Relaxed structures: amorphous Zr70Si20Al10 oxynitride with 10% N

A learned potential made each cell by melting and quenching, and DFT then relaxed it at 0 K.

A cell of the glass, with its volume free (Al3N7O58Si7Zr25), relaxed in r2SCAN+rVV10:
100
Lattice="10.6728 0 0 0 10.6728 0 0 0 10.6728" pbc="T T T"
O 9.477 6.415 0.121
Zr 1.538 0.103 0.29
O 2.651 4.414 0.319
O 10.169 9.263 0.465
Zr 0.618 7.391 0.772
O 7.252 7.625 0.792
O 7.351 3.943 0.94
O 3.606 10.578 0.925
O 0.461 3.129 0.965
Zr 9.385 4.44 1.085
O 3.808 6.514 1.273
Zr 3.927 8.597 1.391
O 1.905 8.865 1.402
O 5.064 2.123 1.703
O 0.785 5.693 1.788
Zr 7.153 2.134 1.967
O 0.781 0.51 2.248
Zr 2.753 5.134 2.304
Si 6.793 7.799 2.332
O 5.728 9.03 2.348
N 7.696 0.207 2.36
Zr 9.467 9.959 2.401
N 9.152 3.04 2.719
O 2.413 3.127 2.765
O 8.867 5.73 2.759
O 10.496 7.997 2.832
Zr 0.49 2.448 2.989
O 6.175 6.576 3.083
O 4.576 4.478 3.156
O 8.123 8.262 3.233
Si 9.334 7.098 3.494
O 3.278 8.445 3.476
Zr 4.187 2.479 3.639
Zr 2.215 10.202 3.72
N 4.008 0.41 3.845
O 6.275 1.99 3.9
Zr 5.983 10.497 4.009
O 2.55 6.038 4.128
Al 5.641 5.383 4.175
O 10.017 10.559 4.239
O 0.367 4.17 4.358
Zr 8.975 4.233 4.436
O 1.502 1.569 4.723
O 6.989 4.481 4.849
O 9.512 6.535 4.996
O 5.498 8.801 5.167
O 8.617 2.445 5.348
Al 1.51 5.195 5.256
Zr 3.362 7.698 5.353
O 2.164 9.395 5.532
O 4.586 3.105 5.569
O 4.848 6.116 5.654
N 6.948 0.308 6.025
Zr 9.254 0.345 6.008
Zr 6.652 2.602 5.995
Si 1.445 2.286 6.193
O 2.056 3.81 6.244
O 8.636 8.942 6.23
Al 6.843 8.906 6.319
O 1.748 6.548 6.378
O 7.078 6.96 6.641
O 10.623 2.233 6.794
Si 5.777 6.075 7.038
Zr 9.139 7.061 7.036
O 2.57 1.583 7.174
N 0.221 10.312 7.175
O 9.992 5.262 7.258
O 5.979 4.494 7.366
O 3.619 8.679 7.441
Zr 2.155 10.217 7.493
Zr 3.934 3.378 7.574
O 5.354 1.919 7.674
O 7.785 2.613 7.895
O 6.25 9.105 7.981
O 3.052 5.129 8.202
Zr 1.082 5.814 8.211
O 0.023 7.639 8.19
O 8.66 0.318 8.309
Zr 6.606 0.511 8.318
O 5.035 6.831 8.259
Si 4.767 8.731 8.634
Zr 9.778 2.298 8.676
Zr 10.069 9.593 8.945
O 0.849 3.753 9.099
O 8.432 8.106 9.054
O 4.691 10.458 9.126
O 1.586 9.588 9.346
Zr 6.864 3.761 9.47
O 7.238 5.796 9.516
N 4.794 3.779 9.644
O 10.532 0.91 9.93
O 9.053 3.631 9.914
Zr 3.942 5.772 9.911
O 1.824 6.661 9.945
O 4.434 8.11 10.12
O 6.634 1.62 10.207
N 2.479 1.833 10.216
Si 8.056 7.01 10.18
Si 1.641 3.261 10.453
Zr 4.494 1.489 10.553

A cell of the glass, with its volume free (Al4N6O59Si7Zr24), relaxed in r2SCAN+rVV10:
100
Lattice="10.8747 0 0 0 10.8747 0 0 0 10.8747" pbc="T T T"
O 3.365 2.738 0.077
Zr 10.214 10.733 0.074
O 3.103 7.755 0.328
Zr 5.195 0.187 0.433
N 0.798 1.341 0.798
Zr 7.678 2.16 0.763
O 6.519 3.932 0.794
O 5.673 9.078 0.865
O 3.27 0.346 1.13
Zr 1.352 8.118 1.167
O 10.13 8.817 1.153
Al 2.463 2.041 1.417
O 1.459 3.69 1.63
N 6.546 0.879 1.802
O 9.24 0.872 1.797
O 5.963 6.518 1.801
O 8.91 6.521 1.821
O 8.805 3.475 1.964
Zr 7.385 5.222 2.145
O 1.515 6.334 2.061
Zr 10.536 2.468 2.318
Si 9.281 8.014 2.319
O 7.949 8.948 2.546
Si 1.485 4.922 2.782
O 1.924 9.246 2.789
Zr 5.925 8.229 2.853
Al 2.982 10.75 2.875
O 2.886 1.722 3.079
O 4.411 9.628 3.068
Zr 7.759 0.057 3.342
O 0.093 4.592 3.552
O 10.296 7.973 3.567
O 2.812 4.51 3.661
O 6.415 4.179 3.791
O 7.166 6.737 4.076
O 0.476 2.218 4.233
O 4.568 7.211 4.159
O 9.423 0.207 4.379
O 6.482 9.79 4.447
O 6.543 1.51 4.475
Zr 3.127 8.592 4.548
O 2.998 10.691 4.739
Zr 2.371 2.864 4.752
Si 6.964 3.033 4.887
O 8.57 3.131 4.937
Zr 5.456 5.573 5.154
Zr 5.057 0.119 5.299
O 1.804 7.295 5.338
O 9.364 5.908 5.427
Zr 10.346 3.888 5.538
Si 8.032 6.876 5.457
Zr 10.601 7.743 5.545
O 3.969 2.21 5.758
O 8.64 8.292 5.849
O 1.471 4.285 5.983
Zr 10.111 0.293 6.176
O 4.382 9.165 6.199
N 6.197 3.618 6.296
O 4.057 5.552 6.461
O 6.925 6.241 6.49
O 0.231 9.437 6.549
O 10.661 2.114 6.728
Si 5.046 2.518 6.994
Zr 2.224 6.022 7.001
N 5.6 0.873 7.169
O 8.533 0.155 7.265
O 0.226 6.97 7.448
O 9.906 4.366 7.527
Zr 7.718 4.744 7.89
O 2.216 10.207 8.069
Zr 4.02 9.38 8.17
O 8.015 2.76 8.343
O 4.403 3.104 8.336
Zr 7.208 0.815 8.518
N 2.806 7.627 8.484
O 1.498 5.169 8.623
Zr 0.704 8.791 8.591
Zr 10.179 2.488 8.787
Al 10.586 5.598 8.813
O 8.874 6.21 8.878
O 1.561 2.452 8.964
O 0.092 0.457 9.062
O 6.314 4.987 9.149
O 9.706 9.152 9.378
O 5.12 7.762 9.518
O 6.474 9.946 9.528
O 4.029 10.851 9.584
Zr 2.09 0.662 9.791
Si 3.624 7.011 9.873
Al 9.245 7.554 9.989
O 8.773 1.161 10.128
Zr 5.081 3.795 10.114
N 10.52 4.013 10.085
O 0.137 7.059 10.105
O 6.089 1.788 10.193
Zr 1.662 3.993 10.222
O 3.664 5.398 10.172
Si 6.338 8.525 10.35
O 1.244 9.655 10.543
O 7.663 7.762 10.644

A cell of the glass, with its volume free (Al3N7O58Si7Zr25), relaxed in r2SCAN+rVV10:
100
Lattice="10.7827 0 0 0 10.7827 0 0 0 10.7827" pbc="T T T"
O 0.271 5.162 0.114
O 3.339 4.384 0.478
O 5.731 3.535 0.663
O 5.059 7.429 0.918
O 10.63 10.41 0.879
N 1.885 2.142 0.967
N 8.12 4.628 0.996
Zr 8.109 0.31 1.102
O 0.22 7.67 1.336
Zr 1.555 4.209 1.444
Zr 6.331 5.611 1.393
Zr 4.164 2.486 1.593
Zr 9.577 5.97 1.563
O 3.91 0.458 1.706
Si 10.284 9.044 1.714
Zr 4.634 9.263 1.704
O 8.651 9.127 1.864
Zr 1.754 0.148 2.004
O 8.037 2.016 2.171
O 2.721 8.968 2.233
O 7.64 6.845 2.415
O 10.598 4.123 2.531
O 6.455 10.371 2.593
O 2.172 5.931 2.798
O 2.896 3.41 2.949
O 5.41 4.854 3.11
O 10.5 1.036 3.186
N 0.251 9.387 3.194
O 5.301 2.222 3.263
Zr 9.435 2.743 3.33
O 10.139 6.581 3.446
Zr 1.406 7.705 3.548
O 5.393 8.3 3.456
Zr 7.453 8.541 3.613
O 2.152 0.812 3.78
Al 5.691 0.621 3.875
Zr 3.554 4.963 3.974
O 8.191 4.356 4.068
Si 10.328 10.532 4.208
O 8.744 10.185 4.415
Zr 6.407 3.427 4.561
Al 9.11 5.797 4.618
O 6.845 1.403 4.949
O 4.431 10.728 4.912
O 4.071 6.677 5.036
O 2.526 8.919 5.022
O 8.051 7.086 5.168
O 9.433 2.048 5.311
Zr 4.549 8.657 5.314
O 0.661 7.157 5.51
O 6.614 9.217 5.533
Zr 2.412 0.217 5.603
O 4.837 4.121 5.561
O 0.294 10.379 5.663
O 10.176 4.989 5.814
O 2.291 5.119 5.832
Zr 8.029 0.416 6.355
O 1.903 2.064 6.401
Si 0.846 5.662 6.381
O 7.599 3.376 6.506
Zr 4.304 5.696 6.838
O 8.744 9.401 6.932
Zr 9.722 3.071 6.986
Zr 7.258 7.806 6.98
Zr 10.553 8.398 6.961
O 5.06 7.723 7.127
O 6.475 5.593 7.329
Si 2.037 3.066 7.634
O 0.742 4.123 7.56
O 3.115 10.406 7.624
O 6.571 0.403 7.692
O 9.524 1.249 7.843
Si 7.236 4.239 7.849
O 0.765 6.537 7.802
O 3.48 3.727 7.899
N 9.115 7.285 8.023
O 0.688 9.484 8.374
N 8.75 4.214 8.659
O 6.289 3.316 8.832
O 3.876 5.98 8.768
Si 2.306 9.697 8.873
O 1.502 2.302 9.002
O 6.788 8.229 9.015
Zr 10.111 5.758 9.142
Zr 5.472 0.509 9.338
O 2.987 8.323 9.298
Al 8.459 8.205 9.534
Zr 10.398 0.337 9.601
Zr 4.896 7.611 9.637
Zr 4.554 4.245 9.707
O 8.89 9.853 9.941
O 3.966 1.965 10.017
O 5.91 5.738 10.135
N 1.918 10.768 10.147
Si 2.345 1.591 10.22
O 4.975 9.663 10.398
O 9.058 6.924 10.545
O 9.345 1.716 10.645
Zr 7.715 3.079 10.582
N 6.725 1.088 10.708

A cell of the glass, with its volume free (Al4N6O59Si7Zr24), relaxed in r2SCAN+rVV10:
100
Lattice="10.8015 0 0 0 10.8015 0 0 0 10.8015" pbc="T T T"
O 10.236 1.829 0.035
Zr 8.562 8.529 0.003
Si 0.339 9.654 0.095
Al 4.181 6.649 0.523
O 3.192 1.694 0.553
Si 9.091 2.859 0.555
O 7.009 9.655 0.611
Zr 3.381 3.699 0.707
O 1.27 8.53 0.811
N 9.871 4.33 0.983
O 8.953 6.974 1.053
O 3.802 10.008 1.079
N 9.831 9.954 1.107
O 5.854 0.899 1.634
O 4.6 5.304 1.587
N 1.828 5.049 1.747
Si 8.845 5.49 1.681
O 7.367 4.918 1.787
O 8.56 1.99 1.908
O 3.752 7.637 1.95
Zr 5.597 9.053 2.111
Zr 10.244 0.763 2.345
Zr 3.747 0.999 2.353
O 0.625 2.43 2.396
O 6.303 7.334 2.467
Zr 2.295 8.964 2.54
O 4.149 3.031 2.557
O 1.653 0.133 2.652
Al 6.101 5.583 2.79
Zr 0.371 4.144 3.105
Zr 7.004 1.206 3.235
O 9.609 5.692 3.171
Zr 2.978 5.884 3.253
O 4.104 9.902 3.412
O 8.711 0.225 3.681
O 6.688 3.116 3.794
O 1.723 7.472 3.846
O 6.578 9.836 3.849
O 4.792 5.295 4.13
O 2.887 1.652 4.171
O 7.173 5.652 4.403
O 9.72 8.464 4.369
Si 1.691 0.618 4.502
O 0.083 0.88 4.456
O 5.291 1.184 4.458
Zr 4.56 3.126 4.627
N 2.055 4.547 4.577
O 9.84 3.396 4.732
O 2.018 9.842 4.79
Zr 8.912 6.637 4.885
O 4.715 7.926 5.173
Zr 8.318 9.685 5.189
Zr 7.862 3.683 5.334
Zr 4.928 9.938 5.353
Zr 0.747 8.473 5.592
O 7.493 7.86 5.732
Zr 5.723 6.426 5.944
O 5.95 4.045 6.085
O 10.636 6.676 6.084
O 1.628 1.154 6.204
Zr 10.406 1.951 6.214
N 8.334 1.811 6.328
O 8.572 5.237 6.508
O 6.72 10.52 6.472
Zr 2.244 4.466 6.591
O 9.93 9.847 6.628
N 3.644 2.901 6.749
O 3.92 0.094 6.811
O 3.95 5.589 7.03
O 2.004 8.1 6.989
Si 2.982 1.37 7.135
O 0.329 3.681 7.113
Si 7.286 0.984 7.383
Zr 10.247 5.464 7.677
O 5.237 7.738 7.752
O 6.301 2.062 8.071
Zr 5.267 3.811 8.071
O 1.5 5.733 8.137
O 6.381 5.604 8.245
O 10.623 1.207 8.25
Zr 3.135 7.204 8.329
Al 9.783 10.461 8.295
O 8.077 0.198 8.675
O 2.479 1.359 8.685
Si 6.255 7.121 8.899
O 7.673 7.868 9.084
O 3.119 8.874 9.351
O 10.066 5.925 9.539
O 10.27 9.218 9.494
O 5.268 0.376 9.653
Al 0.848 1.751 9.688
O 4.483 3.836 9.861
Zr 3.384 10.678 9.998
O 1.468 3.466 10.128
O 2.847 6.186 10.271
O 5.455 7.194 10.314
O 1.261 0.105 10.435
O 7.756 2.681 10.424
Zr 6.87 0.836 10.515
Zr 0.891 5.291 10.581

A cell of the glass, with its volume free (Al3N7O58Si7Zr25), relaxed in r2SCAN+rVV10:
100
Lattice="10.8132 0 0 0 10.8132 0 0 0 10.8132" pbc="T T T"
O 9.7 0.118 0.101
Zr 1.735 5.453 0.065
Si 10.71 9.628 0.087
Zr 8.986 6.807 0.485
Zr 2.841 0.576 0.601
O 0.061 4.041 0.601
Zr 10.285 2.021 0.759
O 5.968 5.534 0.801
O 9.989 8.471 0.897
Si 6.389 0.185 1.035
Zr 5.366 7.475 1.002
O 1.187 10.058 0.988
Zr 4.463 4.067 1.207
O 3.514 5.899 1.156
O 4.917 0.833 1.282
O 6.461 9.456 1.565
N 3.004 2.704 2.075
N 8.966 3.008 2.064
O 1.144 5.854 2.05
O 7.382 0.842 2.233
O 3.851 8.033 2.326
O 0.675 1.49 2.44
N 8.993 6.272 2.383
O 6.019 3.057 2.516
Zr 10.241 4.682 2.577
Si 7.577 2.428 2.769
N 2.973 10.757 2.803
Zr 0.92 10.146 3.112
Si 1.721 2.545 3.188
Zr 2.862 6.396 3.157
O 4.277 4.904 3.348
Zr 4.309 1.567 3.356
O 6.762 5.956 3.542
O 9.673 9.939 3.51
Zr 7.482 9.607 3.607
O 0.762 3.699 3.855
O 5.821 8.476 3.879
Si 8.354 6.413 3.99
O 1.723 8.493 3.966
Zr 3.942 9.345 4.002
O 5.474 0.101 4.279
O 7.517 2.619 4.416
O 2.489 1.975 4.537
Zr 5.914 4.293 4.474
O 9.581 5.348 4.586
N 8.164 7.946 4.725
O 1.702 5.99 4.923
O 0.594 0.323 5.001
O 4.984 2.539 5.037
O 3.851 7.391 4.965
O 7.828 10.724 5.305
Zr 5.984 7.211 5.435
Zr 9.776 10.084 5.643
O 7.303 5.504 5.739
Zr 6.472 1.339 5.903
Al 1.45 1.558 5.945
Zr 0.311 4.83 5.899
O 3.054 9.768 5.87
Zr 1.997 7.739 6.019
O 4.86 5.254 6.078
O 0.141 8.691 6.517
O 1.06 3.139 6.626
O 5.88 8.365 7.023
O 9.943 0.479 7.23
O 6.394 3.26 7.166
O 0.702 6.389 7.2
O 5.027 0.659 7.255
Al 7.874 5.287 7.346
O 9.402 4.403 7.358
O 2.11 1.051 7.508
Si 5.283 4.488 7.458
Zr 3.424 10.419 7.748
O 7.372 1.139 7.844
O 8.494 6.839 7.944
O 2.958 8.253 7.884
O 4.098 3.56 8.059
Zr 10.296 7.73 8.256
N 6.288 5.518 8.435
O 8.401 9.195 8.639
Zr 6.752 7.865 8.739
Zr 8.886 0.359 8.856
Zr 2.378 2.767 8.865
Zr 5.743 1.855 8.961
O 1.154 4.354 9.056
Zr 9.978 4.253 9.283
O 0.184 9.31 9.35
Si 3.245 8.202 9.522
O 3.868 1.322 9.579
O 9.492 2.336 9.657
O 3.047 9.82 9.841
O 10.497 6.351 9.883
N 4.866 7.911 9.911
Al 6.641 4.864 10.147
O 2.13 7.253 10.14
O 6.812 0.52 10.311
O 8.364 4.964 10.29
O 5.874 3.3 10.366
O 1.418 1.711 10.476
O 3.126 3.96 10.477
O 7.274 7.577 10.746

A cell of the glass, with its volume free (Al4N6O59Si7Zr24), relaxed in r2SCAN+rVV10:
100
Lattice="10.6961 0 0 0 10.6961 0 0 0 10.6961" pbc="T T T"
O 8.802 10.513 0.031
O 8.817 4.179 0.13
Si 9.509 5.635 0.194
O 1.584 0.139 0.304
Zr 6.722 0.359 0.297
O 3.993 8.072 0.291
O 10.492 1.832 0.46
Zr 3.353 6.129 0.514
N 8.446 6.934 0.538
O 6.524 9.081 0.463
O 10.661 8.781 0.754
O 4.72 0.142 1.004
O 10.625 5.438 1.376
Zr 10.492 10.612 1.407
O 6.157 3.68 1.467
O 5.886 6.922 1.518
O 2.884 2.037 1.76
O 2.397 4.654 1.866
O 1.863 7.046 2.139
Zr 5.071 8.811 2.053
O 3.064 9.595 2.097
O 6.904 0.855 2.199
Si 1.144 5.621 2.419
Al 3.617 0.574 2.539
Zr 7.705 6.958 2.612
O 8.214 5.052 3.069
O 0.746 9.947 3.148
O 9.311 0.369 3.168
O 0.431 2.382 3.251
Si 7.881 1.027 3.433
Zr 6.332 3.85 3.396
O 6.608 8.679 3.396
Zr 2.343 3.23 3.476
O 4.022 7.678 3.636
O 8.028 2.629 3.69
Zr 1.997 8.455 3.651
O 5.825 5.749 3.831
O 4.785 10.575 3.818
O 4.432 3.136 3.927
N 0.84 4.933 3.944
O 2.525 1.037 4.019
Zr 9.71 3.927 4.029
O 9.023 7.752 3.951
Zr 0.387 0.717 4.538
Si 4.581 6.467 4.574
O 1.04 7.303 4.83
Al 6.271 9.739 4.794
O 7.232 0.605 4.857
O 3.346 5.416 4.887
Si 9.102 8.3 5.473
Zr 3.633 0.3 5.644
N 9.964 2.199 5.556
O 2.22 3.257 5.645
Al 1.632 5.848 5.612
O 6.336 3.398 5.721
O 2.546 9.27 5.726
O 10.242 9.507 5.73
O 8.742 4.457 5.752
O 7.644 8.989 5.885
Zr 4.342 3.59 6.049
O 5.08 6.958 6.005
Zr 8.023 2.321 6.295
N 5.175 9.741 6.327
O 1.394 0.81 6.444
O 9.228 7.09 6.565
Zr 0.672 2.87 6.942
N 4.253 1.752 7.011
O 0.577 5.068 7.09
O 2.301 6.852 7.076
Zr 3.961 8.128 7.187
Zr 0.942 9.609 7.333
Zr 8.97 5.388 7.542
O 7.903 0.785 7.654
O 3.955 4.697 7.656
Zr 6.779 9.71 7.679
O 9.112 3.162 7.952
Al 1.112 6.399 8.394
O 0.313 8.019 8.417
O 2.734 9.444 8.461
Si 4.614 1.522 8.619
O 5.372 8.217 8.593
O 10.324 10.438 8.669
O 0.727 2.287 8.841
O 7.414 5.509 8.857
O 7.841 8.442 8.861
O 5.609 0.294 9.073
O 5.245 2.978 9.18
Si 4.218 4.339 9.19
Zr 9.45 1.531 9.363
O 10.181 5.893 9.374
O 3.324 1.229 9.577
O 2.141 6.404 9.807
Zr 9.618 8.597 9.809
O 2.887 3.885 10
O 7.542 2.027 10.103
N 5.067 5.445 10.133
Zr 6.44 7.225 10.111
Zr 6.908 3.953 10.348
Zr 3.214 9.912 10.434
Zr 1.829 2.234 10.667
